Relaxed surfaces of Rb2Si2O5 (Ibam)

Miller indices refer to the conventional cell with roughly a = 18.7 Å, b = 13.0 Å, c = 5.4 Å. A slab's termination, or an adsorbate's site, needn't be the most stable one. Unless it was free, the lattice is the bulk crystal's, which may come from another functional.

A (121) slab (60 O, 24 Rb and 24 Si atoms), relaxed in r2SCAN with the first 44 atoms held:
108
Lattice="11.5262 0 0 1.9648 13.6599 0 0 0 29.1985" pbc="T T F"
O 6.077 1.091 12.199
Rb 10.267 9.076 12.236
Si 11.031 0.599 12.358
Rb 2.859 1.782 12.416
Rb 1.604 5.193 12.774
Si 4.959 6.377 12.832
O 9.912 5.884 12.991
Rb 7.688 11.56 12.954
O 2.66 13.656 13.231
O 9.819 1.159 13.309
O 5.201 10.091 13.403
O 4.395 5.12 13.705
Rb 2.469 8.759 13.662
Si 5.944 1.246 13.825
O 5.546 7.488 13.885
O 5.453 2.763 14.203
Rb 12.142 11.644 14.272
O 4.979 0.142 14.445
O 7.441 1.057 14.449
O 11.85 7.059 14.411
Si 10.377 6.457 14.454
Si 5.713 9.013 14.462
Si 9.027 1.305 14.737
Si 4.364 3.861 14.745
O 7.299 9.261 14.749
O 2.891 3.259 14.788
O 9.761 10.176 14.754
Rb 4.564 12.334 14.927
O 9.288 7.555 14.995
O 9.195 2.83 15.314
Si 8.797 9.072 15.374
Rb 0.745 1.559 15.536
O 10.346 5.198 15.494
O 9.539 0.227 15.795
O 4.921 9.159 15.889
O 2.519 10.322 15.967
O 4.828 4.434 16.208
Rb 9.017 12.418 16.245
Si 9.782 3.941 16.366
Rb 1.61 5.124 16.425
Rb 11.881 8.535 16.782
Si 3.71 9.719 16.841
Rb 4.474 1.242 16.962
O 8.663 9.226 16.999
O 9.158 11.285 8.308
Rb 2.423 1.661 8.546
O 4.475 3.538 8.696
Rb 9.449 0.422 8.813
Rb 9.126 8.089 8.801
O 11.249 2.565 8.974
Si 5.747 3.136 9.449
Rb 3.008 5.859 9.467
O 6.469 6.743 9.457
O 1.728 11.77 9.529
O 6.161 1.613 9.648
Si 9.17 11.378 9.889
O 6.778 4.114 10.113
Si 11.661 3.108 10.412
O 10.733 11.268 10.437
O 1.66 3.614 10.514
Si 6.992 5.732 10.534
O 8.711 12.879 10.491
O 4.155 0.084 10.645
O 8.3 10.248 10.638
Si 5.694 0.417 10.731
O 8.592 5.843 10.749
Rb 5.739 8.963 10.68
O 11.041 6.837 10.754
Si 12.312 11.594 10.799
O 10.638 4.187 11.128
Rb 3.954 11.953 11.164
Si 10.108 5.714 11.342
O 11.599 1.805 11.467
O 12.214 13.136 11.479
O 12.799 10.577 11.94
O 6.255 5.848 11.994
O 3.783 6.953 11.951
O 8.485 4.457 17.25
O 10.906 3.353 17.354
O 4.311 13.463 17.51
Rb 12.532 11.978 17.648
Si 4.635 4.589 17.813
O 3.105 8.515 17.795
O 4.346 10.823 17.88
O 3.957 6.063 18.03
Rb 8.819 1.441 18.272
Si 8.904 9.903 18.437
O 3.791 3.432 18.518
O 6.133 4.629 18.491
O 7.765 11.109 18.604
Si 4.144 12.292 18.596
Si 7.743 4.657 18.67
O 10.379 10.375 18.696
Si 3.024 7.186 18.756
O 1.483 6.782 18.929
Rb 1.497 1.842 19.038
O 8.075 6.243 19.129
O 6.005 0.063 19.192
Si 7.12 12.429 19.182
O 2.89 12.473 19.537
O 8.338 8.829 19.573
O 5.603 12.38 19.572
Rb 11.138 4.852 19.748
O 8.209 3.639 19.784
Si 8.839 7.366 19.903
Rb 5.685 2.665 20.483
Rb 12.173 9.055 20.493
O 10.041 7.136 20.829
